Relaxed structures: amorphous SiO2/HfO2 with an oxide layer of 75% Ga and 25% Zr

Each slab has the added oxide between SiO2 below and HfO2 above. Learned potentials melted, quenched and relaxed it. DFT then relaxed only its middle, for up to 12 steps.

A slab (Ga6Hf24O109Si24Zr2), relaxed in r2SCAN:
165
Lattice="10.5 0 0 0 10.5 0 0 0 29" pbc="T T F"
O 7.79 6.24 5.416
O 10.41 6.859 5.407
O 4.939 6.402 5.468
O 6.233 4.165 5.641
O 9.533 4.225 5.747
O 2.525 7.428 5.791
O 0.733 9.463 5.778
O 2.498 0.951 5.957
O 7.831 2.153 6.038
Si 6.339 5.727 5.972
Si 9.263 5.832 5.999
O 10.414 1.648 6.063
Si 0.988 7.881 6.127
O 5.089 1.95 6.2
Si 1.001 0.464 6.404
Si 6.422 2.822 6.509
Si 9.294 2.764 6.472
Si 3.802 6.824 6.583
Si 3.625 1.691 6.868
O 2.949 3.075 7.355
O 4.55 7.909 7.548
O 3.467 5.588 7.617
O 6.349 5.993 7.578
O 9.305 6.053 7.623
O 0.857 7.606 7.729
O 0.977 0.293 8.01
O 1.061 4.887 7.966
O 3.947 0.714 8.101
O 9.174 3.035 8.096
O 6.599 3.22 8.096
O 7.126 8.416 8.053
Si 2.572 4.368 8.229
Si 5.906 7.375 8.284
Si 0.24 6.236 8.359
O 9.079 9.995 8.742
O 6.504 0.295 8.846
Si 7.905 3.385 9.073
Si 7.565 9.588 9.072
Si 10.422 0.261 9.348
Si 4.975 0.544 9.29
O 3.067 4.414 9.77
O 0.237 6.541 9.917
O 5.556 7.228 9.879
O 9.879 1.603 10.116
O 4.78 1.907 10.107
O 8.908 4.199 10.114
O 7.358 2.343 10.267
O 4.705 9.767 10.332
O 1.038 3.333 10.533
O 7.24 9.054 10.579
O 0.524 9.935 10.603
Si 9.973 3.107 10.803
Si 5.731 8.52 10.826
Si 5.97 2.417 11.085
Si 2.261 4.163 11.171
Si 0.721 6.762 11.438
O 5.819 3.898 11.611
O 1.627 5.5 11.849
O 1.695 8.018 11.754
Si 1.331 9.586 11.988
O 2.634 0.011 12.052
O 5.786 1.165 12.24
O 9.848 6.976 12.241
O 3.157 3.47 12.295
O 9.792 3.333 12.381
O 5.182 8.469 12.357
Ga 4.347 10.283 12.389
O 8.411 9.248 12.928
Ga 4.671 4.156 12.993
O 7.368 6.847 13.074
Si 8.734 7.678 13.174
O 0.538 9.705 13.438
Ga 5.755 7.164 13.778
Si 10.021 3.388 14
O 4.797 5.653 14.039
Ga 5.912 1.406 14.1
Zr 9.225 0.002 14.245
O 5.746 3.171 14.229
O 4.522 0.111 14.267
O 9.569 1.886 14.393
O 1.018 3.594 14.547
O 9.075 4.531 14.661
O 9.395 7.632 14.702
O 7.3 0.651 14.939
O 2.782 8.756 15.063
O 5.405 8.307 15.213
Si 4.191 9.451 15.457
Hf 0.862 8.492 15.598
O 3.642 3.745 15.722
O 6.852 6.099 15.845
Hf 5.405 4.427 15.871
Ga 1.982 3.118 15.997
Hf 8.948 5.961 16.013
O 9.962 10.008 16.042
O 0.503 6.647 16.393
Ga 6.601 7.819 16.713
O 1.585 1.556 16.914
O 6.174 2.79 16.879
O 4.348 10.114 16.896
Zr 7.254 1.069 16.985
O 6.875 9.646 17.15
O 8.354 7.494 17.391
O 1.415 9.182 17.382
O 1.835 4.068 17.635
O 9.417 4.76 17.627
O 8.996 1.665 17.725
Hf 0.271 0.464 17.838
O 5.314 4.91 17.887
O 5.284 7.756 18.064
Hf 0.867 5.744 18.211
Hf 5.345 9.789 18.706
O 6.25 1.112 18.78
O 2.631 6.686 18.754
O 3.748 1.866 18.998
Hf 5.428 3.003 18.978
Hf 9.198 3.273 19.078
Hf 2.132 2.887 19.244
O 0.362 1.929 19.294
Hf 5.007 6.221 19.296
O 10.495 7.21 19.266
Hf 1.822 8.473 19.259
Hf 8.404 7.66 19.405
O 7.289 3.674 19.599
O 0.295 9.806 19.625
O 0.306 4.412 19.75
O 6.98 6.375 19.698
O 7.188 9.248 19.715
O 3.59 9.432 19.685
O 3.821 4.378 19.777
O 1.937 3.015 21.35
O 5.435 3.013 21.35
O 8.936 3.014 21.352
O 1.934 8.264 21.352
O 5.436 8.264 21.354
O 8.936 8.264 21.354
O 1.937 0.289 21.546
O 5.439 0.288 21.546
O 1.939 5.54 21.544
O 5.436 5.539 21.547
O 8.936 0.288 21.551
O 8.937 5.537 21.55
Hf 0.188 4.425 21.835
Hf 3.687 4.425 21.835
Hf 7.185 4.426 21.835
Hf 0.187 9.675 21.838
Hf 3.686 9.676 21.835
Hf 7.186 9.675 21.84
Hf 1.938 1.761 22.933
Hf 5.437 1.76 22.934
Hf 8.937 1.76 22.935
Hf 1.938 7.009 22.934
Hf 5.436 7.01 22.936
Hf 8.938 7.01 22.936
O 0.187 3.051 23.305
O 3.686 3.053 23.307
O 7.183 3.052 23.306
O 0.187 8.3 23.308
O 3.683 8.303 23.305
O 7.186 8.302 23.311
O 0.187 0.612 23.361
O 3.688 0.613 23.36
O 7.186 0.613 23.365
O 0.19 5.86 23.36
O 3.687 5.862 23.363
O 7.185 5.863 23.36

A slab (Ga6Hf24O109Si24Zr2), relaxed in r2SCAN:
165
Lattice="10.5 0 0 0 10.5 0 0 0 29" pbc="T T F"
O 8.519 3.264 5.532
O 7.074 5.351 5.461
O 4.987 6.878 5.621
O 9.658 9.838 5.652
O 0.181 1.954 5.8
O 0.359 4.674 5.813
O 10.15 7.222 5.824
O 5.812 2.971 5.899
O 3.707 4.437 5.936
O 2.232 6.563 5.891
O 7.643 7.976 5.902
Si 7.146 3.866 6.129
Si 6.57 6.749 6.111
Si 9.993 3.36 6.223
Si 3.713 6.039 6.284
Si 9.18 8.419 6.328
Si 0.732 6.16 6.392
Si 0.029 0.477 6.452
O 3.584 1.677 6.544
Si 4.358 3.107 6.633
O 1.559 10.446 6.66
Si 2.772 0.63 7.502
O 6.54 6.491 7.7
O 9.819 3.483 7.835
O 7.267 3.893 7.754
O 9.779 0.637 7.896
O 3.912 6.239 7.888
O 9.44 8.628 7.947
O 0.684 6.24 8.022
O 3.672 9.899 8.104
O 4.418 3.445 8.203
O 6.332 0.047 8.658
O 2.139 1.494 8.731
Si 8.556 4.02 8.709
Si 5.299 6.483 8.711
O 8.817 5.601 9.032
Si 9.726 9.904 8.973
Si 4.977 9.612 9.059
O 5.208 8.022 9.288
Si 10.343 6.013 9.415
Si 4.807 3.678 9.721
O 0.735 10.06 9.662
O 5.358 5.246 9.806
O 5.941 2.527 9.901
Si 6.164 0.933 10.082
Si 1.444 0.965 10.079
O 8.656 3.307 10.162
O 0.411 4.722 10.262
O 8.972 9.533 10.365
O 10.235 7.248 10.464
O 4.892 10.428 10.481
O 0.383 2.055 10.638
O 3.57 3.283 10.698
Si 10.113 3.446 10.905
O 2.6 0.827 11.177
O 7.268 0.892 11.245
Si 9.64 8.433 11.402
Si 3.38 2.107 11.85
O 4.89 1.861 12.364
O 8.373 8.09 12.387
O 0.445 8.834 12.379
O 9.964 3.64 12.521
O 2.269 6.846 12.601
O 4.068 4.907 12.804
Hf 6.697 1.47 13.018
O 2.431 2.415 13.098
O 7.081 3.554 13.226
Si 1.77 8.278 13.165
O 3.122 9.221 13.315
O 5.8 8.591 13.452
Ga 0.945 3.177 13.636
Si 2.841 5.636 13.553
Si 7.45 8.814 13.56
O 7.837 10.377 13.623
Hf 5.53 4.524 14.082
O 1.634 4.779 14.193
Si 4.539 9.39 14.167
O 5.212 0.37 14.4
O 9.52 5.95 14.514
Zr 8.743 4.184 14.553
O 1.259 7.896 14.72
O 10.138 2.532 14.831
O 3.703 6.241 14.854
O 7.901 8.141 14.957
O 4.75 3.119 15.063
O 7.491 1.878 15.252
O 7.011 4.964 15.45
Hf 9.72 7.727 15.487
Ga 9.207 1.034 15.562
O 10.228 9.946 15.641
Ga 5.66 1.688 15.706
O 4.032 8.913 15.673
Ga 2.729 7.463 15.876
O 9.125 4.136 16.739
O 9.946 6.593 17.142
O 5.247 0.891 17.254
O 2.328 6.095 17.254
O 2.056 8.638 17.288
O 2.146 3.552 17.409
O 2.162 0.663 17.469
O 9.379 1.046 17.46
O 5.587 3.44 17.465
Hf 7.245 4.599 17.521
O 5.534 5.954 17.51
Zr 0.421 4.664 17.58
O 8.966 8.857 17.557
O 5.817 8.935 17.696
Hf 3.881 9.846 17.688
Hf 0.376 10.013 17.694
Hf 3.896 4.596 17.816
Ga 7.424 9.63 18.241
Hf 2.05 2.05 18.913
O 7.562 3.019 18.853
O 0.186 3.137 18.927
Hf 5.652 1.982 18.952
Hf 2.089 7.279 18.962
Hf 5.667 7.314 18.96
Hf 9.22 7.317 18.977
Ga 9.142 2.021 19.065
O 7.636 5.792 19.134
O 3.846 8.328 19.075
O 3.866 3.098 19.213
O 0.424 8.461 19.189
O 7.3 0.563 19.35
O 0.465 5.814 19.338
O 3.984 0.538 19.395
O 0.453 0.632 19.424
O 3.81 5.809 19.423
O 7.452 8.242 19.506
O 2.169 1.708 21.043
O 5.674 1.704 21.042
O 9.172 1.707 21.046
O 2.169 6.958 21.044
O 5.674 6.955 21.04
O 9.175 6.956 21.04
O 2.172 4.429 21.239
O 5.672 4.427 21.233
O 9.173 4.428 21.241
O 2.171 9.68 21.241
O 5.673 9.677 21.236
O 9.171 9.679 21.236
Hf 0.42 0.294 21.528
Hf 3.923 0.292 21.525
Hf 7.422 0.294 21.527
Hf 0.423 5.544 21.528
Hf 3.922 5.543 21.524
Hf 7.423 5.542 21.522
Hf 2.172 2.956 22.628
Hf 5.672 2.957 22.625
Hf 9.171 2.956 22.632
Hf 2.171 8.207 22.63
Hf 5.673 8.205 22.625
Hf 9.171 8.206 22.626
O 0.422 1.662 23.003
O 3.921 1.66 22.997
O 7.423 1.661 23.002
O 0.42 6.911 23.003
O 3.924 6.909 22.998
O 7.423 6.911 22.995
O 0.422 4.104 23.055
O 3.923 4.102 23.051
O 7.418 4.104 23.053
O 0.419 9.354 23.054
O 3.923 9.351 23.052
O 7.421 9.353 23.053

A slab (Ga6Hf24O109Si24Zr2), relaxed in r2SCAN:
165
Lattice="10.5 0 0 0 10.5 0 0 0 29" pbc="T T F"
O 1.726 0.815 5.477
O 8.563 4.352 5.53
O 8.873 7.211 5.61
O 9.904 9.843 5.598
O 4.494 1.259 5.675
O 7.326 1.817 5.801
O 9.898 2.016 5.835
O 2.766 3.223 5.858
Si 0.227 0.651 6.139
O 5.592 3.574 6.082
O 6.58 5.995 6.139
Si 2.967 1.622 6.169
Si 8.563 2.838 6.216
Si 8.208 5.837 6.186
Si 5.797 2.002 6.343
O 1.761 5.754 6.362
Si 9.53 8.482 6.425
Si 2.728 4.519 6.811
Si 5.654 4.928 6.947
O 0.451 7.987 6.979
O 4.114 5.325 7.073
Si 1.43 6.865 7.513
O 8.553 8.902 7.639
O 0.432 0.506 7.754
O 2.876 1.287 7.763
O 8.455 3.114 7.83
O 8.64 5.703 7.757
O 5.712 1.647 7.914
O 2.737 7.598 8.144
O 2.188 3.916 8.227
O 6.353 4.644 8.393
Si 7.969 4.474 8.604
Si 1.719 0.686 8.738
O 0.811 6.047 8.765
Si 8.082 9.222 9.136
O 6.681 10.021 9.056
O 2.289 9.798 9.235
Si 5.95 0.945 9.338
Si 1.645 4.809 9.465
Si 2.344 8.276 9.61
O 9.364 9.811 9.837
O 7.555 7.919 9.963
O 2.182 1.636 10.095
O 4.602 0.579 10.193
O 6.791 1.999 10.208
O 8.3 4.459 10.163
O 2.963 5.325 10.308
O 0.885 8.022 10.345
O 0.656 3.969 10.396
O 5.505 6.305 10.477
O 3.434 7.857 10.722
Si 10.396 9.151 10.932
Si 3.974 6.356 11.009
Si 3.471 1.347 11.079
Si 6.7 7.233 11.121
O 0.626 0.054 11.288
Si 8.221 4.846 11.729
Ga 6.224 2.471 11.843
O 4.309 2.636 11.77
O 7.758 6.351 11.926
Si 0.431 3.874 12.008
O 9.511 8.975 12.261
O 3.064 0.477 12.438
O 9.672 4.815 12.39
O 5.939 8.004 12.363
O 10.454 2.405 12.502
Zr 9.781 0.538 12.633
O 7.146 3.929 12.558
O 7.477 1.214 12.673
O 1.72 4.507 12.696
O 4.119 6.108 12.676
Si 5.222 7.089 13.524
Hf 3.278 3.98 13.78
Si 2.384 0.762 13.888
O 0.92 10.464 13.999
O 2.315 2.331 14.175
Si 7.395 0.966 14.266
O 5.172 3.36 14.261
O 6.173 6.106 14.371
O 8.665 10.47 14.493
O 4.521 8.102 14.561
O 5.988 0.387 14.708
Zr 6.664 4.262 14.931
O 7.766 2.369 15.043
O 3.18 0.228 15.225
O 9.062 4.741 15.318
O 2.961 4.905 15.444
Ga 9.44 2.993 15.719
Hf 4.82 9.665 15.653
Hf 10.284 10.077 15.715
O 10.394 1.534 15.83
O 9.505 8.086 15.935
Ga 9.841 6.273 16.024
O 6.503 3.894 17.036
O 0.818 5.96 17.125
O 6.298 9.618 17.134
O 3.903 2.901 17.195
O 1.15 10.106 17.278
O 1.409 3.019 17.443
Hf 2.68 4.739 17.381
O 6.325 6.909 17.446
O 8.927 10.207 17.449
O 3.748 9.817 17.5
Hf 2.712 1.299 17.622
O 8.944 2.989 17.597
O 8.753 6.248 17.61
O 3.464 6.679 17.672
Hf 7.87 8.213 17.652
Ga 7.954 4.634 18.091
Ga 8.307 1.298 18.157
Ga 2.936 8.301 18.246
Hf 5.333 3.086 18.674
O 4.184 4.687 18.936
O 4.307 1.262 18.976
Hf 0.195 3.055 19.026
Hf 0.018 6.361 18.996
Hf 5.207 6.47 18.955
O 9.552 8.217 18.964
Hf 0.089 9.964 18.997
Hf 5.41 9.995 18.967
O 6.801 1.353 19.158
O 1.658 1.247 19.355
O 9.657 1.271 19.403
O 9.472 4.677 19.364
O 1.52 4.835 19.378
O 6.695 4.795 19.429
O 1.517 8.303 19.365
O 6.972 8.55 19.433
O 4.372 8.314 19.463
O 0.458 3.056 21.056
O 5.708 3.056 21.062
O 0.456 6.557 21.057
O 5.705 6.558 21.062
O 0.455 10.055 21.057
O 5.704 10.057 21.063
O 2.987 3.057 21.256
O 8.235 3.057 21.259
O 2.985 6.556 21.256
O 8.233 6.56 21.26
O 2.983 10.057 21.257
O 8.233 10.058 21.26
Hf 1.872 1.307 21.54
Hf 7.122 1.308 21.548
Hf 1.874 4.805 21.541
Hf 7.123 4.808 21.546
Hf 1.871 8.306 21.541
Hf 7.12 8.308 21.549
Hf 4.458 3.055 22.646
Hf 9.71 3.056 22.644
Hf 4.456 6.555 22.646
Hf 9.709 6.557 22.644
Hf 4.455 10.056 22.647
Hf 9.709 10.056 22.644
O 0.504 1.307 23.012
O 5.753 1.306 23.019
O 0.505 4.804 23.012
O 5.753 4.806 23.016
O 0.504 8.307 23.015
O 5.752 8.306 23.021
O 3.311 1.307 23.069
O 8.563 1.308 23.072
O 3.312 4.806 23.07
O 8.565 4.809 23.072
O 3.311 8.306 23.068
O 8.564 8.309 23.073

A slab (Ga6Hf24O109Si24Zr2), relaxed in r2SCAN:
165
Lattice="10.5 0 0 0 10.5 0 0 0 29" pbc="T T F"
O 9.453 1.031 5.482
O 2.692 1.472 5.495
O 0.976 9.902 5.474
O 3.265 4.152 5.717
O 4.354 6.725 5.74
O 9.105 8.671 5.681
O 3.424 9.337 5.668
O 8.498 3.562 5.864
Si 9.963 10.041 5.994
O 0.69 3.065 6.113
Si 2.359 10.477 6.089
Si 2.338 2.895 6.245
O 5.934 4.643 6.152
O 8.193 6.123 6.208
Si 9.647 2.476 6.277
Si 4.397 5.188 6.355
Si 4.208 8.184 6.487
Si 7.524 4.675 6.592
Si 8.807 7.499 6.814
O 5.645 8.907 6.766
O 9.979 10.101 7.616
O 2.252 0.192 7.722
O 10.143 7.243 7.677
O 9.347 2.107 7.84
O 2.799 2.696 7.801
O 3.351 7.867 7.841
O 3.961 5.355 7.924
O 7.769 8.031 7.921
O 7.481 0.161 7.968
Si 6.704 9.219 7.951
O 7.533 4.379 8.179
Si 9.003 0.622 8.398
Si 2.952 1.328 8.666
Si 3.072 6.487 8.676
O 1.5 6.109 8.809
O 4.458 0.77 8.93
Si 0.325 7.093 9.181
O 5.867 9.085 9.34
Si 7.458 4.249 9.801
O 9.172 0.531 9.973
O 2.048 1.567 9.984
O 1.136 8.312 9.968
Si 4.896 10.162 10.037
O 6.496 2.972 10.104
O 3.447 6.901 10.175
O 8.944 3.883 10.324
O 10.003 6.214 10.273
O 3.547 9.498 10.635
O 6.91 5.526 10.691
Si 2.59 8.165 10.784
O 1.002 3.881 10.945
Si 10.105 4.761 11.046
O 5.793 0.512 11.089
Si 1.472 2.349 11.28
Si 6.39 1.993 11.382
Si 9.22 0.888 11.544
O 7.639 7.825 11.838
O 0.138 1.603 11.861
O 7.897 1.75 11.94
Si 6.674 6.517 11.969
O 5.213 7.109 12.134
O 2.388 7.848 12.338
O 2.697 2.232 12.352
O 9.138 9.991 12.35
O 5.374 2.691 12.456
O 9.773 4.981 12.597
Si 8.463 8.671 12.943
Si 4.058 2.102 13.239
Ga 3.858 7.356 13.272
O 4.559 0.52 13.547
O 6.999 5.737 13.451
O 9.474 7.655 13.622
O 7.422 9.168 14.216
O 4.406 5.693 14.343
Ga 6.362 0.315 14.425
Zr 9.815 5.82 14.378
O 1.238 6.018 14.509
O 7.585 1.546 14.632
O 3.79 2.894 14.619
Si 6.002 5.606 14.771
O 3.644 8.193 14.864
Ga 3.619 9.971 14.988
O 2.29 0.541 15.497
O 6.316 4.236 15.604
Ga 7.742 2.948 15.673
Zr 2.728 5.555 15.65
O 6.271 6.926 15.713
O 9.266 4.052 15.81
Ga 7.742 8.126 15.82
O 5.287 10.471 15.852
Ga 2.736 2.212 15.995
O 9.215 7.078 16.093
O 1.815 3.878 16.275
O 4.267 5.561 17.257
O 1.873 6.434 17.25
O 6.921 8.818 17.347
O 9.387 1.864 17.43
O 4.136 2.207 17.395
O 6.785 2.268 17.355
Hf 0.017 3.603 17.497
O 9.428 9.242 17.496
O 1.437 1.915 17.614
Hf 0.081 7.473 17.715
O 1.438 9.14 17.666
O 4.376 9.059 17.75
Hf 5.256 0.406 17.797
Hf 5.488 3.939 17.878
O 6.816 5.566 17.942
Hf 5.471 7.293 17.872
Hf 0.161 0.285 18.013
O 10.062 5.498 17.979
Hf 2.684 5.654 19.034
Hf 8.031 2.016 19.081
Hf 2.766 2.212 19.132
Hf 2.818 9.039 19.108
Hf 8.042 9.091 19.086
O 3.839 0.438 19.241
O 9.168 3.655 19.196
O 3.938 3.948 19.228
Hf 8.351 5.52 19.185
O 3.933 7.209 19.289
O 9.165 7.407 19.258
O 6.609 0.327 19.354
O 1.394 3.881 19.39
O 9.175 0.324 19.463
O 1.369 0.358 19.622
O 6.596 3.621 19.562
O 1.363 7.319 19.563
O 6.573 7.557 19.563
O 2.507 2.094 21.203
O 7.758 2.093 21.204
O 2.507 5.588 21.201
O 7.757 5.59 21.206
O 2.506 9.093 21.198
O 7.755 9.091 21.203
O 5.229 2.089 21.392
O 10.479 2.097 21.399
O 5.229 5.586 21.398
O 10.478 5.592 21.397
O 5.228 9.087 21.395
O 10.478 9.093 21.399
Hf 1.094 0.344 21.685
Hf 6.345 0.339 21.685
Hf 1.097 3.844 21.687
Hf 6.347 3.838 21.686
Hf 1.092 7.342 21.682
Hf 6.343 7.338 21.686
Hf 3.761 2.088 22.786
Hf 9.01 2.093 22.79
Hf 3.758 5.585 22.787
Hf 9.009 5.59 22.79
Hf 3.756 9.087 22.784
Hf 9.006 9.091 22.789
O 2.463 0.339 23.158
O 4.905 0.338 23.208
O 7.713 0.342 23.161
O 10.155 0.343 23.21
O 2.466 3.842 23.162
O 4.908 3.834 23.211
O 7.715 3.841 23.162
O 10.158 3.844 23.215
O 2.462 7.343 23.154
O 4.903 7.336 23.21
O 7.712 7.344 23.161
O 10.154 7.34 23.211

A slab (Ga6Hf24O109Si24Zr2), relaxed in r2SCAN:
165
Lattice="10.5 0 0 0 10.5 0 0 0 29" pbc="T T F"
O 9.097 1.572 5.356
O 8.231 4.339 5.444
O 7.171 6.848 5.446
O 8.261 9.441 5.501
O 0.413 10.182 5.745
Si 9.341 0.075 6.007
Si 8.939 3.014 6.147
O 5.529 4.785 6.116
Si 7.1 5.345 6.126
Si 7.196 8.347 6.133
O 3.192 10.084 6.096
O 5.653 8.899 6.151
O 5.599 0.946 6.33
O 2.897 3.779 6.569
O 10.487 3.394 6.658
Si 4.717 10.113 6.716
Si 1.708 10.411 6.728
O 1.726 1.472 7.167
O 7.702 2.66 7.171
Si 1.526 3.075 7.232
Si 4.393 4.19 7.174
Si 6.295 1.896 7.468
O 9.164 0.213 7.624
O 7.541 5.536 7.686
O 7.702 8.119 7.663
O 5.116 2.912 7.87
O 1.435 9.415 7.985
O 4.487 10.1 8.325
O 4.138 5.215 8.407
Si 7.386 6.855 8.629
O 6.744 0.899 8.659
O 1.603 3.578 8.765
Si 8.28 0.438 8.945
O 5.848 6.997 9.128
O 1.446 7.26 9.479
Si 1.509 8.885 9.473
O 9.259 1.514 9.643
Si 4.832 5.906 9.709
O 8.317 6.731 9.936
Si 4.22 10.165 9.893
O 7.992 9.786 10.077
O 2.862 9.374 10.187
O 4.03 1.183 10.376
Si 1.258 3.669 10.351
O 0.36 9.375 10.508
O 10.166 3.704 10.626
O 3.722 6.685 10.562
O 5.694 4.972 10.725
O 5.387 9.447 10.69
Si 2.144 6.614 10.809
Si 9.206 2.467 10.914
O 1.728 5.076 10.988
O 1.777 2.325 11.139
O 7.725 2.87 11.316
Si 6.871 9.592 11.262
Si 8.245 7.009 11.532
Si 3.322 1.988 11.579
O 3.901 3.466 11.582
O 7.156 8.139 11.938
Si 0.362 8.595 11.944
O 9.655 7.572 12.015
Si 5.081 4.401 12.131
O 1.68 7.601 12.055
O 6.875 0.282 12.347
O 9.63 1.639 12.32
O 7.96 5.686 12.41
O 3.618 1.25 12.999
O 4.478 5.625 12.965
Hf 7.484 2.026 13.097
O 0.203 9.733 13.088
O 5.919 3.45 13.158
Si 10.184 0.695 13.567
Si 8.33 5.303 13.941
O 8.229 3.696 14.22
O 9.735 5.909 14.334
O 8.761 0.677 14.393
O 0.777 1.4 14.468
Ga 3.622 5.692 14.524
Zr 4.439 0.72 14.742
O 2.117 4.656 14.928
O 7.025 5.812 14.873
O 6.382 1.726 14.981
O 4.096 7.432 14.994
O 5.652 9.688 15.139
Hf 6.362 3.816 15.423
Ga 0.578 5.601 15.439
O 2.769 10.187 15.382
Zr 6.159 7.66 15.581
O 4.525 4.571 15.732
O 7.877 8.597 15.746
Ga 2.787 8.419 15.868
O 1.516 7.104 15.981
Hf 7.589 10.498 15.964
Ga 1.448 0.989 16.089
O 3.954 1.963 16.349
Ga 2.901 3.668 16.43
O 1.381 2.627 16.951
O 7.395 3.737 16.989
O 0.271 5.162 17.173
O 5.67 7.605 17.446
O 1.169 0.032 17.597
O 8.873 0.075 17.579
O 6.393 0.394 17.58
O 2.946 8.196 17.685
O 2.607 4.593 18.053
Hf 1.688 6.566 18.104
O 5.204 3.672 18.217
O 10.449 7.708 18.163
Hf 4.934 1.652 18.291
Ga 10.297 9.548 18.378
Hf 0.338 3.679 18.588
O 3.98 10.303 18.791
O 9.057 3.121 18.945
O 8.202 5.828 18.916
Hf 4.553 8.164 18.933
Hf 7.268 4.071 18.961
Hf 7.543 0.107 19.295
Hf 2.197 0.577 19.382
O 3.47 6.467 19.366
O 3.545 2.284 19.55
Hf 4.007 4.461 19.615
O 6.492 1.971 19.701
O 0.545 5.666 19.737
Hf 9.302 7.119 19.716
O 8.894 9.125 19.671
O 0.976 2.157 19.797
O 6.178 9.228 19.807
O 5.831 5.405 19.897
O 1.085 9.439 19.854
O 2.345 0.44 21.449
O 2.347 3.944 21.45
O 7.597 0.448 21.455
O 7.597 3.938 21.455
O 2.346 7.442 21.454
O 7.596 7.442 21.454
O 5.069 0.444 21.645
O 10.318 0.442 21.644
O 5.069 3.942 21.648
O 10.319 3.944 21.646
O 5.07 7.442 21.649
O 10.318 7.443 21.648
Hf 0.933 2.193 21.93
Hf 6.186 2.193 21.941
Hf 0.934 5.694 21.936
Hf 6.183 5.691 21.938
Hf 0.934 9.193 21.934
Hf 6.184 9.194 21.936
Hf 3.597 0.441 23.034
Hf 8.849 0.442 23.039
Hf 3.597 3.94 23.037
Hf 8.849 3.941 23.039
Hf 3.598 7.441 23.038
Hf 8.848 7.442 23.038
O 2.303 2.193 23.404
O 7.554 2.195 23.418
O 2.303 5.693 23.411
O 7.554 5.694 23.411
O 2.303 9.196 23.409
O 7.554 9.196 23.409
O 4.744 2.19 23.463
O 9.997 2.191 23.459
O 4.745 5.691 23.462
O 9.995 5.692 23.462
O 4.744 9.192 23.46
O 9.995 9.193 23.462
